Relaxed crystal structures

Sr2Si3 (P21/m), relaxed in r2SCAN:
{"group": "P2_1/m", "cell": {"a": 4.973, "b": 3.981, "c": 12.908, "beta": 101.35}, "sites": [["Sr", "2e", 0.0737, 0.25, 0.1406], ["Sr", "2e", 0.7944, 0.25, 0.5977], ["Si", "2e", 0.3288, 0.25, 0.7712], ["Si", "2e", 0.5508, 0.25, 0.9553], ["Si", "2e", 0.6381, 0.25, 0.3338]]}

SrIn (Cmcm), relaxed in r2SCAN:
{"group": "Cmcm", "cell": {"a": 4.458, "b": 12.791, "c": 4.969}, "sites": [["Sr", "4c", 0, 0.1456, 0.25], ["In", "4c", 0, 0.4289, 0.25]]}
